Relaxed structures from a DFT study of the aqueous cleavage of the Si-N bond of Si(CH3)2(NH2)-NHSiH3 (a cluster model of SiCN) by OH⁻; 3 further explicit waters

They can include metastable forms and fragments. Learned potentials proposed many of the starting structures.

The reactants' complex (2 C, 19 H, 2 N, 4 O and 2 Si atoms, charge -1, singlet), relaxed in B3LYP-D4 in a continuum of water:
29
pbc="F F F"
C 2.046 -0.699 2.176
Si 0.45 -0.554 1.218
C -1.009 -0.41 2.368
N 0.131 -1.942 0.204
N 0.588 0.832 0.174
Si 1.727 2.128 0.277
O 1.005 -0.112 -2.663
O -1.587 0.133 -3.073
O -2.285 -1.769 -1.344
O -1.931 1.822 -1.154
H 2.91 -0.822 1.503
H 2.005 -1.581 2.836
H 2.227 0.185 2.811
H -1.936 -0.215 1.803
H -0.863 0.417 3.082
H -1.152 -1.338 2.945
H 0.825 -2.139 -0.519
H -0.056 -2.812 0.706
H -0.307 1.132 -0.246
H 1.679 2.88 1.563
H 1.441 3.087 -0.82
H 3.113 1.618 0.127
H 1.01 0.122 -1.714
H -2.013 0.292 -3.927
H 0.032 -0.021 -2.91
H -1.462 -1.807 -0.796
H -2.078 -1.083 -2.045
H -2.667 1.473 -0.631
H -1.846 1.184 -1.95

The products' complex (2 C, 19 H, 2 N, 4 O and 2 Si atoms, charge -1, singlet), relaxed in B3LYP-D4 in a continuum of water:
29
pbc="F F F"
C -2.615 1.917 -0.721
Si -1.012 1.194 -0.059
C 0.419 2.215 -0.712
N -0.931 1.385 1.701
N 1.959 -1.038 -0.043
Si 2.477 -2.664 -0.315
O -0.888 -0.377 -0.409
O -0.471 -1.217 -2.836
O 1.191 -0.241 2.614
O -1.038 -2.062 1.611
H -3.489 1.386 -0.304
H -2.663 1.829 -1.82
H -2.714 2.985 -0.463
H 0.302 3.28 -0.448
H 1.382 1.87 -0.3
H 0.477 2.148 -1.811
H -0.829 2.35 2.021
H -1.718 0.981 2.213
H 2.556 -0.302 -0.423
H 1.601 -3.574 0.464
H 3.879 -2.798 0.156
H 2.439 -3.117 -1.735
H 0.971 -0.817 -0.262
H -1.316 -1.159 -3.304
H -0.663 -0.869 -1.902
H 1.583 -0.549 1.761
H 0.466 0.38 2.322
H -0.338 -1.703 2.183
H -1.015 -1.434 0.822

An intermediate (2 C, 19 H, 2 N, 4 O and 2 Si atoms, charge -1, singlet), relaxed in B3LYP-D4 in a continuum of water:
29
pbc="F F F"
C 1.459 -0.649 1.439
Si 0.802 -0.232 -0.298
C 1.914 -1.498 -1.275
N -0.718 -1.004 -0.836
N 1.453 1.203 -1.103
Si 0.88 2.818 -1.079
O -2.081 -0.378 2.294
O -0.473 1.04 0.598
O -1.52 -2.861 0.998
O -2.817 1.935 -0.248
H 0.772 -1.351 1.941
H 2.448 -1.135 1.396
H 1.545 0.236 2.089
H 1.723 -1.49 -2.364
H 1.744 -2.532 -0.922
H 2.988 -1.284 -1.129
H -0.645 -1.492 -1.729
H -1.549 -0.416 -0.858
H 2.21 1.024 -1.761
H -0.487 3.029 -1.627
H 0.922 3.484 0.253
H 1.794 3.609 -1.96
H -1.987 -1.299 1.973
H -1.494 0.138 1.679
H -0.032 1.57 1.275
H -2.294 -3.302 0.62
H -1.205 -2.219 0.277
H -3.439 1.424 0.289
H -1.913 1.632 0.066
